Relaxed structures from a DFT study of interstitial O in a stack of monoclinic HfO2(001) between TaN(001) electrodes

They can include metastable forms and reference structures, such as a clean host or a free molecule. Learned potentials proposed many of the starting structures, and made any amorphous part.

A periodic cell (Hf60N65O121Ta65, net moment 1 μB), relaxed in r2SCAN:
311
Lattice="11.465 0 0 0.1213 11.555 0 -0.4724 -0.1275 27.6599" pbc="T T T"
N 3.846 3.571 0.005
Ta 7.636 6.766 0.044
N 7.367 8.984 0.025
Ta 2.705 10.203 0.03
Ta 11.311 0.101 0.07
Ta 8.787 2.333 0.056
Ta 1.742 3.223 0.088
Ta 5.951 3.812 0.096
Ta 10.257 4.717 0.142
Ta 0.928 7.464 0.134
Ta 9.69 9.31 0.099
N 9.219 11.522 0.088
N 8.111 4.435 0.166
N 0.959 5.234 0.156
Ta 3.136 5.764 0.238
N 3.074 7.957 0.243
Ta 6.181 1.669 1.975
Ta 5.808 6.413 2.031
Ta 9.981 7.338 2.03
Ta 0.283 9.759 2.049
Ta 4.596 10.728 2.035
Ta 2.136 0.696 2.129
Ta 10.686 2.687 2.053
N 6.896 11.102 2.143
Ta 9.235 0.035 2.203
N 11.372 0.518 2.163
N 8.399 2.033 2.186
N 1.458 3.033 2.198
Ta 3.597 3.724 2.199
N 6.001 3.985 2.212
N 10.356 4.996 2.228
N 7.972 6.638 2.159
N 5.118 8.536 2.169
Ta 7.348 8.83 2.217
N 2.464 9.992 2.196
N 4.09 1.456 2.293
Ta 8.226 4.2 2.333
Ta 1.148 5.295 2.309
N 3.886 5.83 2.251
N 0.614 7.568 2.311
Ta 2.769 7.686 2.284
N 9.479 9.483 2.291
N 4.649 10.506 4.227
N 1.94 0.982 4.306
N 6.343 1.814 4.27
N 10.916 2.587 4.311
N 3.931 3.536 4.327
Ta 6.204 3.936 4.344
Ta 10.129 4.533 4.306
N 8.07 4.999 4.277
N 5.599 6.229 4.338
Ta 7.783 7.007 4.29
N 9.994 7.32 4.311
N 7.456 9.24 4.276
N 0.442 9.741 4.257
N 8.774 0.029 4.383
Ta 11.13 0.43 4.375
Ta 8.55 2.175 4.386
Ta 1.715 3.274 4.362
N 0.658 5.166 4.355
Ta 3.362 5.79 4.381
N 3.01 8.041 4.41
Ta 5.346 8.402 4.352
Ta 9.739 9.578 4.411
Ta 2.545 10.357 4.356
Ta 6.687 11.225 4.45
Ta 4.22 1.204 4.496
Ta 0.767 7.334 4.488
Ta 8.172 4.302 6.274
Ta 7.276 8.779 6.348
N 10.355 4.646 6.426
Ta 1.038 5.195 6.448
N 8.015 6.661 6.417
Ta 0.14 10.059 6.434
N 0.207 0.665 6.481
Ta 2.314 0.81 6.497
Ta 10.57 2.46 6.532
N 1.476 3.038 6.492
Ta 3.597 3.866 6.474
N 5.986 4.044 6.515
N 3.796 6.001 6.535
Ta 10.126 6.903 6.527
Ta 2.691 7.801 6.523
N 0.561 7.993 6.522
N 5.003 8.463 6.5
N 9.485 9.281 6.503
N 2.465 10.118 6.483
Ta 4.736 10.623 6.489
N 7.025 10.986 6.543
Ta 8.984 0.021 6.584
Ta 6.282 1.603 6.569
N 4.186 1.876 6.587
N 8.356 2.211 6.635
Ta 5.818 6.347 6.599
N 8.142 4.426 8.486
Ta 10.174 4.931 8.53
Ta 3.042 5.833 8.546
Ta 0.604 7.2 8.53
N 7.4 8.84 8.546
Ta 11.175 0.523 8.553
Ta 4.33 0.895 8.578
Ta 1.921 3.201 8.588
N 3.882 3.812 8.61
Ta 7.726 6.601 8.601
Ta 5.433 8.349 8.581
Ta 9.626 9.544 8.574
N 0.171 9.821 8.594
Ta 2.161 10.356 8.579
N 4.731 10.352 8.597
Ta 6.901 11.072 8.648
N 2.087 0.996 8.665
Ta 8.489 1.942 8.732
Ta 6.037 4.226 8.652
N 9.901 7.113 8.723
N 6.309 1.752 8.842
N 10.524 2.715 8.774
N 0.952 5.071 8.768
N 2.621 8.107 8.759
N 8.975 -0.03 8.946
N 5.467 6.225 8.907
O 9.536 9.014 10.526
O 0.005 1.206 10.649
O 10.046 4.974 10.563
O 5.187 8.226 10.624
O 1.749 10.173 10.627
O 4.223 0.032 10.718
O 2.384 3.046 10.663
O 6.344 4.201 10.727
O 3.185 6.15 10.697
O 0.42 7.382 10.701
O 6.874 10.657 10.656
O 7.727 6.653 10.759
Hf 2.268 8.142 10.845
Hf 10.555 3.07 11.057
Hf 5.748 6.21 11.205
Hf 9.811 6.963 11.267
Hf 3.407 1.575 11.568
Hf 7.186 2.542 11.726
Hf 5.149 9.979 11.694
Hf 8.457 10.099 11.789
Hf 0.533 11.291 11.938
Hf 2.532 4.671 11.953
O 5.215 2.158 12.167
O 0.542 4.284 12.22
O 9.985 11.249 12.247
O 3.382 9.007 12.306
O 9.218 2.775 12.622
O 4.506 5.018 12.706
O 2.186 0.451 12.762
O 8.961 8.307 12.765
O 7.554 0.668 12.998
O 6.811 9.671 13.02
O 9.777 5.571 13.09
O 5.785 7.166 13.055
O 2.994 2.947 13.205
O 0.829 9.642 13.161
O 6.933 3.579 13.462
O 2.213 6.027 13.466
O 4.645 10.858 13.504
O -0.04 1.162 13.601
Hf 9.4 0.93 13.988
Hf 4.933 3.259 14.02
Hf 0.183 5.526 13.955
Hf 2.733 10.091 14.009
Hf 7.515 7.875 14.203
Hf 8.662 4.308 14.334
Hf 4.168 6.556 14.313
Hf 1.642 1.918 14.481
Hf 6.43 11.228 14.488
Hf 10.951 8.844 14.591
O 7.515 5.9 14.724
O 0.782 3.754 14.828
O 3.282 8.356 14.825
O 9.86 10.567 14.766
O 5.434 1.508 14.883
O 9.332 7.651 15.135
O 9.524 2.557 15.34
O 4.954 4.866 15.349
O 0.47 7.143 15.34
O 2.597 0.241 15.39
O 7.325 9.524 15.502
O 10.278 5.091 15.633
O 1.256 9.733 15.639
O 7.966 0.529 15.667
O 3.42 2.806 15.736
O 5.761 7.431 15.703
O 7.548 3.9 16.215
O 3.039 6.22 16.168
O 5.294 10.85 16.221
O 0.732 1.685 16.317
Hf 11.17 3.457 16.632
Hf 6.589 5.687 16.607
Hf 2.074 7.997 16.586
Hf 4.291 1.133 16.658
Hf 9.032 10.355 16.717
O 10.466 8.9 16.798
Hf 10.238 6.848 16.918
Hf 8.013 2.132 17.041
Hf 1.269 11.361 17.036
Hf 3.435 4.454 17.05
Hf 5.816 9.041 17.053
O 10.705 11.402 17.304
O 8.282 6.455 17.397
O 3.801 8.726 17.441
O 6.023 1.759 17.521
O 1.451 4.127 17.461
O 0.774 7.006 17.947
O 3.018 0.112 18.018
O 9.894 2.421 18.036
O 5.337 4.701 18.027
O 7.706 9.31 18.016
O 1.523 9.502 18.21
O 8.305 0.245 18.279
O 10.613 4.852 18.255
O 3.765 2.579 18.377
O 6.054 7.171 18.351
O 7.642 3.161 18.909
O 3.07 5.508 18.863
O 5.427 10.14 18.866
O 0.787 0.791 18.982
O 9.948 7.536 18.953
Hf 10.24 0.562 19.232
Hf 1.027 5.219 19.228
Hf 3.408 9.794 19.186
Hf 5.649 2.861 19.322
Hf 7.952 7.424 19.267
Hf 0.201 8.45 19.506
Hf 7.14 10.84 19.628
Hf 2.481 1.628 19.733
Hf 9.397 3.855 19.66
Hf 4.794 6.136 19.701
O 10.527 10.144 19.76
O 8.389 5.592 20.088
O 3.955 7.989 20.078
O 6.192 1.126 20.23
O 1.553 3.454 20.181
O 1.151 6.837 20.53
O 7.973 9.133 20.529
O 3.405 -0.084 20.613
O 10.29 2.183 20.683
O 5.685 4.474 20.696
O 1.935 9.402 20.727
O 8.707 0.141 20.869
O 10.961 4.776 20.882
O 6.513 7.006 21.031
O 4.18 2.47 21.08
O 3.611 5.787 21.513
O 10.697 8.164 21.509
O 6.1 10.56 21.505
O 1.511 1.354 21.571
O 8.253 3.449 21.651
Hf 2.72 7.65 21.744
Hf 9.692 9.878 21.723
Hf 0.424 3.095 21.907
Hf 7.387 5.255 21.911
Hf 5.097 0.823 22.03
O 0.014 10.891 22.11
Hf 2.111 10.999 22.104
Hf 6.443 8.747 22.169
Hf 8.706 1.594 22.28
Hf 10.844 6.318 22.395
Hf 4.201 4.149 22.486
O 4.498 8.191 22.749
O 8.897 6.034 22.962
O 8.309 8.92 22.995
O 6.822 1.372 23.106
O 2.25 3.434 23.082
O 1.49 6.713 23.198
O 2.256 9.142 23.233
O 3.98 11.194 23.211
O 5.902 5.062 23.304
O 10.436 2.03 23.376
O -0.011 4.533 23.355
O 9.161 11.307 23.44
O 4.53 2.235 23.731
O 1.563 0.447 24.048
Hf -0.402 -0.045 24.067
O 6.146 9.459 24.099
O 10.802 7.116 24.293
O 3.569 5.089 24.386
Hf 4.091 9.394 24.387
Hf 1.569 5.046 24.547
O -0.312 9.651 24.501
Hf 7.955 10.121 24.649
Hf 2.704 1.902 24.688
Hf 1.049 8.289 24.702
Hf 6.121 1.853 25.196
Hf 5.303 5.799 25.311
Hf 9.214 6.702 25.411
Hf 10.196 2.746 25.505
O 1.214 3.146 25.529
O 8.221 2.259 25.565
O 7.217 6.42 25.56
O 4.581 7.781 25.567
O 6.754 11.418 25.615
O 5.732 3.8 25.72
O 9.85 4.748 25.676
O 8.902 8.812 25.72
O 2.421 9.53 25.669
O 10.641 0.68 25.815
O 1.431 6.579 25.903
N 0.016 9.426 27.428
N 6.083 1.664 27.459
N 5.021 5.87 27.501
N 9.496 6.862 27.523
N 4.328 10.443 27.463
N 1.543 0.773 27.622
Ta 3.795 1.201 27.597
N 10.53 2.536 27.57
Ta 4.83 8.096 27.657
Ta 6.27 11.098 27.655

A periodic cell (Hf60N65O121Ta65), relaxed in r2SCAN:
311
Lattice="11.465 0 0 0.1213 11.555 0 -0.4724 -0.1275 27.6599" pbc="T T T"
N 3.849 3.574 0.008
Ta 5.294 8.231 0.003
N 7.366 8.991 0.04
Ta 2.696 10.212 0.036
Ta 6.74 11.22 0.005
Ta 11.32 0.11 0.075
Ta 8.781 2.333 0.066
Ta 1.742 3.236 0.097
Ta 5.96 3.816 0.105
Ta 7.622 6.781 0.056
Ta 0.934 7.461 0.146
Ta 9.712 9.34 0.107
N 9.221 11.533 0.093
N 8.109 4.441 0.171
Ta 10.252 4.723 0.151
N 0.956 5.243 0.16
Ta 3.142 5.763 0.246
N 3.071 7.959 0.247
Ta 6.182 1.677 1.98
Ta 5.802 6.416 2.039
Ta 9.99 7.344 2.045
Ta 4.596 10.739 2.037
Ta 2.133 0.703 2.139
Ta 10.683 2.696 2.059
Ta 0.285 9.763 2.056
N 6.894 11.108 2.15
Ta 9.235 0.023 2.212
N 11.366 0.528 2.168
N 8.403 2.032 2.193
N 1.456 3.039 2.207
Ta 3.597 3.725 2.202
N 5.997 3.99 2.22
N 10.355 5.007 2.236
N 7.974 6.654 2.168
N 5.102 8.539 2.174
Ta 7.325 8.834 2.228
N 2.464 10.001 2.199
N 4.089 1.463 2.302
Ta 8.223 4.206 2.34
Ta 1.145 5.303 2.317
N 3.881 5.835 2.26
N 0.619 7.577 2.326
Ta 2.774 7.694 2.29
N 9.464 9.474 2.289
N 4.645 10.511 4.231
N 1.937 0.992 4.313
N 6.342 1.816 4.277
N 10.907 2.59 4.316
N 3.923 3.538 4.338
Ta 6.201 3.937 4.348
Ta 10.124 4.538 4.312
N 8.063 5.005 4.283
N 5.598 6.231 4.346
Ta 7.776 7.013 4.298
N 9.994 7.31 4.333
N 7.454 9.244 4.282
N 0.441 9.746 4.263
N 8.771 0.031 4.388
Ta 11.126 0.434 4.383
Ta 8.547 2.18 4.39
Ta 1.711 3.287 4.367
N 0.647 5.169 4.368
Ta 3.358 5.793 4.39
N 3 8.046 4.422
Ta 5.34 8.406 4.354
Ta 9.739 9.575 4.408
Ta 2.542 10.363 4.36
Ta 4.218 1.21 4.503
Ta 0.769 7.33 4.499
Ta 6.683 11.23 4.452
Ta 8.171 4.306 6.277
Ta 7.275 8.78 6.349
N 10.352 4.654 6.431
N 8.012 6.659 6.427
Ta 0.135 10.06 6.438
N 0.21 0.662 6.483
Ta 2.313 0.816 6.502
Ta 10.573 2.459 6.537
N 1.465 3.046 6.493
Ta 3.593 3.869 6.491
N 5.982 4.048 6.519
Ta 1.037 5.204 6.464
N 3.79 6.004 6.541
Ta 2.692 7.81 6.54
N 0.566 7.995 6.535
N 5 8.473 6.501
N 9.483 9.277 6.502
N 2.461 10.125 6.489
Ta 4.734 10.634 6.492
N 7.014 10.987 6.543
Ta 8.974 0.029 6.583
Ta 6.283 1.612 6.575
N 4.187 1.879 6.598
N 8.357 2.212 6.634
Ta 5.81 6.35 6.605
Ta 10.122 6.918 6.557
N 8.143 4.426 8.491
Ta 10.179 4.927 8.529
Ta 3.035 5.846 8.55
N 7.397 8.846 8.547
Ta 11.183 0.524 8.552
Ta 4.328 0.901 8.587
Ta 1.924 3.197 8.589
N 3.881 3.825 8.625
Ta 6.029 4.224 8.649
Ta 7.707 6.598 8.592
Ta 0.595 7.211 8.554
Ta 5.429 8.358 8.579
Ta 9.616 9.585 8.557
N 0.169 9.818 8.601
Ta 2.161 10.358 8.58
N 4.725 10.357 8.601
Ta 6.891 11.082 8.649
N 2.081 1 8.669
Ta 8.483 1.959 8.734
N 10.535 2.711 8.778
N 0.946 5.071 8.793
N 9.89 7.085 8.79
N 2.618 8.118 8.773
N 8.967 -0.006 8.946
N 6.306 1.768 8.855
N 5.463 6.232 8.908
O 9.511 9.038 10.504
O 10.03 4.959 10.582
O 5.189 8.233 10.626
O 1.739 10.171 10.643
O 4.226 0.006 10.738
O 0.018 1.188 10.653
O 2.408 3.028 10.669
O 6.354 4.217 10.742
O 3.218 6.161 10.707
O 6.881 10.675 10.666
O 7.706 6.67 10.782
O 0.402 7.374 10.821
Hf 2.261 8.147 10.853
Hf 10.562 3.056 11.019
Hf 9.75 6.967 11.14
Hf 5.718 6.213 11.196
Hf 3.441 1.567 11.572
Hf 7.206 2.58 11.725
Hf 5.174 9.968 11.698
Hf 8.486 10.133 11.782
Hf 2.56 4.654 11.921
Hf 0.548 11.291 11.946
O 5.243 2.165 12.174
O 0.583 4.264 12.228
O 3.384 9.013 12.31
O 10.003 11.276 12.271
O 9.248 2.832 12.64
O 4.521 5.026 12.708
O 2.207 0.438 12.776
O 9.095 8.351 12.789
O 7.577 0.692 13.014
O 6.864 9.669 13.015
O 9.928 5.706 13.107
O 5.792 7.19 13.054
O 3.018 2.946 13.21
O 0.806 9.612 13.177
O 2.232 6.037 13.439
O 6.965 3.603 13.476
O 4.676 10.832 13.524
O -0.015 1.174 13.613
Hf 9.417 0.983 13.993
Hf 4.96 3.269 14.022
Hf 0.29 5.45 13.978
Hf 2.746 10.091 14.007
Hf 7.551 7.911 14.185
Hf 8.712 4.357 14.321
Hf 4.197 6.57 14.303
Hf 1.679 1.899 14.484
Hf 6.454 11.246 14.49
O 7.557 5.932 14.696
Hf 10.93 8.935 14.664
O 0.813 3.735 14.85
O 3.299 8.363 14.825
O 9.888 10.643 14.813
O 5.449 1.517 14.883
O 0.473 7.193 15.223
O 9.336 7.695 15.166
O 9.552 2.591 15.346
O 4.98 4.887 15.343
O 2.628 0.244 15.398
O 7.349 9.547 15.501
O 10.324 5.102 15.644
O 1.268 9.76 15.647
O 7.977 0.563 15.686
O 3.445 2.819 15.739
O 5.79 7.449 15.695
O 3.033 6.221 16.145
O 7.59 3.937 16.193
O 5.328 10.873 16.236
O 0.755 1.689 16.325
Hf 6.61 5.708 16.598
Hf 2.094 8.008 16.573
Hf 4.311 1.147 16.667
Hf 11.183 3.457 16.66
O 10.491 8.941 16.798
Hf 9.029 10.41 16.751
Hf 10.242 6.865 16.912
Hf 8.026 2.171 17.049
Hf 3.454 4.467 17.051
Hf 5.832 9.057 17.056
Hf 1.286 11.38 17.058
O 10.72 11.422 17.333
O 8.299 6.463 17.401
O 3.813 8.737 17.433
O 6.041 1.795 17.518
O 1.469 4.134 17.463
O 0.771 7.013 17.892
O 3.035 0.129 18.025
O 9.908 2.434 18.048
O 5.357 4.724 18.016
O 7.721 9.334 18.021
O 1.541 9.508 18.211
O 8.315 0.274 18.297
O 10.629 4.861 18.265
O 6.074 7.191 18.349
O 3.783 2.598 18.382
O 7.655 3.195 18.906
O 3.087 5.528 18.85
O 9.961 7.558 18.936
O 5.441 10.148 18.871
O 0.805 0.805 18.997
Hf 1.045 5.233 19.228
Hf 3.422 9.807 19.195
Hf 10.257 0.577 19.259
Hf 5.663 2.88 19.329
Hf 7.966 7.439 19.276
Hf 0.213 8.465 19.497
Hf 7.149 10.855 19.645
Hf 2.499 1.648 19.747
Hf 9.412 3.876 19.677
Hf 4.805 6.158 19.702
O 10.539 10.154 19.769
O 8.412 5.617 20.103
O 3.969 8.007 20.079
O 6.202 1.144 20.232
O 1.566 3.473 20.183
O 1.191 6.871 20.481
O 7.987 9.143 20.534
O 3.418 -0.069 20.617
O 10.301 2.203 20.691
O 5.695 4.494 20.688
O 1.947 9.423 20.73
O 8.721 0.152 20.882
O 10.982 4.801 20.89
O 6.519 7.02 21.032
O 4.191 2.487 21.085
O 3.618 5.802 21.508
O 10.709 8.162 21.504
O 6.114 10.577 21.512
O 1.528 1.374 21.579
O 8.26 3.463 21.651
Hf 2.723 7.665 21.748
Hf 9.711 9.883 21.738
Hf 0.435 3.114 21.918
Hf 7.381 5.265 21.917
Hf 5.102 0.838 22.041
O 0.023 10.915 22.107
Hf 2.121 11.015 22.111
Hf 6.449 8.76 22.177
Hf 8.71 1.606 22.293
Hf 10.816 6.326 22.424
Hf 4.196 4.166 22.497
O 4.501 8.208 22.748
O 8.881 6.045 22.976
O 8.319 8.932 22.999
O 6.826 1.387 23.109
O 2.248 3.46 23.079
O 1.479 6.726 23.189
O 2.259 9.153 23.237
O 3.991 11.2 23.211
O 5.901 5.068 23.306
O 10.443 2.041 23.38
O -0.022 4.543 23.367
O 9.166 11.322 23.448
O 4.526 2.243 23.738
Hf -0.394 -0.029 24.072
O 1.572 0.459 24.056
O 6.153 9.46 24.105
O 10.796 7.12 24.312
O 3.568 5.106 24.387
Hf 4.092 9.403 24.398
O 11.144 9.656 24.469
Hf 1.566 5.058 24.551
Hf 2.709 1.912 24.712
Hf 1.046 8.301 24.706
Hf 7.96 10.133 24.657
Hf 6.121 1.858 25.211
Hf 5.302 5.807 25.329
Hf 9.21 6.714 25.446
Hf 10.192 2.756 25.517
O 1.217 3.162 25.532
O 8.22 2.261 25.569
O 7.214 6.432 25.57
O 4.576 7.79 25.569
O 6.75 11.42 25.618
O 5.729 3.806 25.723
O 9.844 4.756 25.685
O 8.908 8.829 25.733
O 2.414 9.539 25.671
O 10.644 0.686 25.819
O 1.434 6.589 25.903
N 0.025 9.426 27.428
N 6.078 1.662 27.462
N 5.014 5.872 27.508
N 9.491 6.877 27.545
N 4.324 10.442 27.464
N 1.539 0.779 27.627
Ta 3.789 1.201 27.604
N 10.527 2.543 27.578

A periodic cell (Hf60N65O121Ta65), relaxed in r2SCAN:
311
Lattice="11.465 0 0 0.1213 11.555 0 -0.4724 -0.1275 27.6599" pbc="T T T"
N 3.852 3.574 0.008
Ta 5.316 8.234 0.007
N 7.376 9 0.029
Ta 2.706 10.212 0.045
Ta 6.752 11.226 0.01
Ta 11.322 0.11 0.089
Ta 8.796 2.35 0.059
Ta 1.751 3.232 0.098
Ta 5.954 3.813 0.107
Ta 10.258 4.707 0.144
Ta 7.64 6.775 0.053
Ta 0.946 7.465 0.142
Ta 9.685 9.312 0.115
N 9.233 11.526 0.106
N 8.108 4.444 0.176
N 0.96 5.238 0.157
Ta 3.144 5.777 0.23
N 3.092 7.97 0.247
Ta 6.191 1.681 1.984
Ta 5.812 6.426 2.035
Ta 9.971 7.349 2.04
Ta 4.606 10.736 2.049
Ta 2.145 0.704 2.139
Ta 10.692 2.69 2.065
Ta 0.289 9.771 2.056
Ta 9.238 0.064 2.218
N 11.384 0.525 2.177
N 8.398 2.051 2.192
N 1.466 3.041 2.203
Ta 3.606 3.737 2.201
N 6.001 3.998 2.222
N 10.357 4.999 2.229
N 7.972 6.637 2.171
N 5.139 8.547 2.177
Ta 7.373 8.844 2.226
N 2.475 9.997 2.201
N 6.908 11.113 2.154
N 4.098 1.466 2.3
Ta 8.225 4.213 2.344
Ta 1.153 5.303 2.307
N 3.891 5.844 2.253
N 0.607 7.577 2.312
Ta 2.768 7.697 2.283
N 9.503 9.506 2.316
N 4.656 10.516 4.239
N 1.947 0.998 4.314
N 6.35 1.824 4.284
N 10.928 2.605 4.32
N 3.936 3.549 4.33
Ta 10.131 4.547 4.307
N 8.074 5.016 4.289
N 0.658 5.18 4.348
Ta 7.786 7.026 4.303
N 9.995 7.339 4.315
N 7.466 9.257 4.29
N 0.448 9.765 4.27
Ta 2.553 10.374 4.348
N 8.777 0.048 4.405
Ta 11.131 0.443 4.376
Ta 8.557 2.188 4.398
Ta 1.721 3.29 4.362
Ta 6.211 3.949 4.352
Ta 3.372 5.803 4.381
N 5.61 6.245 4.354
N 3.016 8.054 4.402
Ta 5.359 8.417 4.362
Ta 9.744 9.608 4.43
Ta 4.227 1.214 4.502
Ta 0.767 7.346 4.48
Ta 6.692 11.235 4.463
Ta 8.179 4.322 6.285
N 10.363 4.669 6.422
Ta 1.045 5.205 6.437
N 8.015 6.677 6.44
Ta 7.278 8.793 6.364
N 0.196 0.684 6.479
Ta 2.311 0.827 6.503
Ta 10.566 2.484 6.534
N 1.482 3.049 6.488
Ta 3.602 3.88 6.478
N 5.994 4.058 6.518
N 3.802 6.016 6.535
Ta 10.134 6.921 6.515
Ta 2.702 7.819 6.508
N 0.568 8.015 6.499
N 5.005 8.477 6.508
N 9.487 9.299 6.537
Ta 0.142 10.073 6.456
N 2.47 10.136 6.473
Ta 4.737 10.64 6.498
Ta 8.991 0.026 6.612
Ta 6.29 1.615 6.578
N 4.19 1.891 6.585
N 8.359 2.225 6.646
Ta 5.82 6.358 6.631
N 7.029 10.997 6.557
Ta 11.168 0.533 8.547
N 8.156 4.459 8.499
Ta 10.194 4.973 8.521
Ta 3.035 5.847 8.536
Ta 0.622 7.229 8.494
Ta 4.331 0.925 8.575
Ta 1.923 3.205 8.581
N 3.881 3.825 8.615
Ta 6.049 4.233 8.639
Ta 7.725 6.628 8.634
Ta 5.431 8.369 8.585
N 7.404 8.86 8.575
Ta 9.613 9.5 8.615
N 0.156 9.818 8.621
Ta 2.146 10.384 8.567
N 4.74 10.377 8.612
N 2.082 1.02 8.67
Ta 8.492 1.947 8.738
N 9.906 7.16 8.685
N 2.658 8.125 8.728
Ta 6.917 11.096 8.66
N 10.515 2.742 8.772
N 0.955 5.085 8.754
N 6.313 1.779 8.861
N 5.463 6.234 8.936
N 8.991 -0.037 8.969
O 0.014 1.283 10.643
O 10.087 5.039 10.566
O 0.453 7.414 10.566
O 5.139 8.247 10.628
O 1.755 10.201 10.636
O 4.21 0.097 10.69
O 2.378 3.084 10.672
O 6.353 4.21 10.738
O 3.151 6.165 10.704
O 9.483 8.935 10.656
O 6.885 10.69 10.675
Hf 2.297 8.157 10.795
O 7.734 6.696 10.858
Hf 10.518 3.095 11.035
Hf 5.768 6.212 11.148
Hf 9.93 6.944 11.373
Hf 3.411 1.626 11.569
Hf 5.098 10.026 11.628
Hf 7.182 2.58 11.7
Hf 8.435 10.113 11.85
Hf 0.552 11.354 11.884
Hf 2.514 4.689 11.952
O 5.225 2.171 12.193
O 0.529 4.33 12.234
O 9.996 11.256 12.21
O 3.355 9.04 12.314
O 9.17 2.759 12.602
O 4.492 5.022 12.707
O 2.186 0.51 12.753
O 11.249 7.361 12.945
O 7.558 0.624 13.011
O 6.706 9.663 12.959
O 9.692 5.451 13.101
O 5.674 7.185 13.068
O 2.985 2.971 13.22
O 8.981 8.46 13.2
O 0.858 9.822 13.223
O -0.056 1.256 13.531
O 6.908 3.651 13.457
O 2.213 5.981 13.539
O 4.616 10.92 13.465
Hf 0.145 5.553 13.94
Hf 9.418 0.941 13.958
Hf 4.92 3.289 14.018
Hf 2.739 10.118 14.014
Hf 7.208 7.917 14.136
Hf 8.624 4.296 14.349
Hf 4.067 6.523 14.328
Hf 10.941 8.804 14.355
Hf 1.617 1.925 14.462
Hf 6.38 11.27 14.451
O 9.948 10.64 14.748
O 7.706 6.084 14.814
O 3.243 8.361 14.838
O 5.435 1.539 14.899
O 0.765 3.741 14.852
O 9.484 2.565 15.337
O 2.571 0.243 15.393
O 4.965 4.895 15.357
O 0.366 7.161 15.429
O 7.245 9.534 15.438
O 7.95 0.511 15.672
O 10.261 5.101 15.666
O 5.73 7.446 15.714
O 1.189 9.689 15.689
O 3.407 2.815 15.752
O 9.777 8.487 16.129
O 7.501 3.922 16.207
O 2.998 6.209 16.186
O 5.258 10.865 16.206
O 0.628 1.613 16.279
Hf 11.181 3.43 16.628
Hf 6.61 5.73 16.635
Hf 2.062 8.009 16.599
Hf 8.969 10.362 16.6
Hf 4.277 1.146 16.67
Hf 7.997 2.146 17.041
Hf 10.344 6.731 17.02
Hf 1.259 11.331 17.029
Hf 3.44 4.45 17.068
Hf 5.79 9.077 17.059
O 8.335 6.406 17.436
O 10.705 11.096 17.36
O 6.018 1.755 17.53
O 1.452 4.091 17.487
O 3.792 8.724 17.452
O 3.003 0.098 18.016
O 9.896 2.391 18.018
O 5.342 4.714 18.032
O 0.773 7.011 17.994
O 7.68 9.34 17.981
O 1.513 9.475 18.245
O 8.313 0.256 18.268
O 10.636 4.846 18.288
O 6.085 7.171 18.346
O 3.766 2.57 18.389
O 0.761 0.808 18.936
O 7.647 3.179 18.898
O 3.078 5.495 18.881
O 9.975 7.699 18.858
O 5.418 10.15 18.866
Hf 10.22 0.512 19.228
Hf 3.411 9.782 19.209
Hf 5.649 2.852 19.337
Hf 1.061 5.173 19.28
Hf 7.979 7.432 19.256
Hf 0.255 8.44 19.61
Hf 7.152 10.837 19.621
Hf 2.466 1.598 19.731
Hf 9.402 3.831 19.684
Hf 4.815 6.129 19.714
O 10.59 10.142 19.84
O 8.468 5.628 20.107
O 3.968 7.978 20.085
O 6.215 1.124 20.231
O 1.576 3.428 20.204
O 7.993 9.132 20.514
O 1.173 6.799 20.57
O 3.519 11.454 20.609
O 10.291 2.151 20.674
O 5.714 4.469 20.69
O 1.953 9.372 20.763
O 8.717 0.119 20.87
O 10.985 4.738 20.907
O 6.531 7.001 21.024
O 4.201 2.457 21.085
O 3.643 5.772 21.519
O 10.689 8.128 21.521
O 6.108 10.552 21.493
O 1.507 1.326 21.562
O 8.273 3.447 21.63
Hf 2.757 7.626 21.787
Hf 9.711 9.871 21.755
Hf 0.436 3.071 21.944
Hf 7.405 5.258 21.917
Hf 5.121 0.82 22.043
O 0.042 10.858 22.147
Hf 2.129 10.989 22.134
Hf 6.456 8.745 22.172
Hf 8.725 1.585 22.28
Hf 10.855 6.289 22.438
Hf 4.22 4.13 22.509
O 4.523 8.181 22.761
O 8.91 6.015 22.978
O 8.317 8.912 22.997
O 6.842 1.367 23.099
O 2.265 3.417 23.082
O 1.512 6.702 23.222
O 4 11.189 23.208
O 5.927 5.051 23.304
O 2.284 9.127 23.259
O 10.454 2.02 23.368
O 0.009 4.517 23.385
O 9.179 11.301 23.443
O 4.549 2.227 23.742
Hf -0.384 -0.056 24.094
O 1.581 0.443 24.058
O 6.159 9.466 24.097
O 10.822 7.101 24.316
O 3.592 5.074 24.385
Hf 4.106 9.395 24.413
O -0.299 9.636 24.509
Hf 1.597 5.032 24.578
Hf 2.726 1.891 24.719
Hf 1.068 8.28 24.732
Hf 7.965 10.121 24.66
Hf 6.135 1.852 25.223
Hf 5.32 5.8 25.334
Hf 9.229 6.704 25.449
Hf 10.205 2.744 25.532
O 1.231 3.133 25.534
O 8.229 2.255 25.567
O 7.231 6.425 25.567
O 4.586 7.781 25.566
O 6.768 11.413 25.625
O 5.742 3.801 25.726
O 9.859 4.748 25.681
O 8.914 8.817 25.727
O 2.431 9.544 25.68
O 10.638 0.673 25.826
O 1.475 6.571 25.92
N 0.014 9.426 27.439
N 6.097 1.665 27.468
N 5.027 5.872 27.51
N 9.498 6.862 27.547
N 4.333 10.445 27.478
N 1.555 0.773 27.628
Ta 3.811 1.201 27.603
N 10.55 2.521 27.59
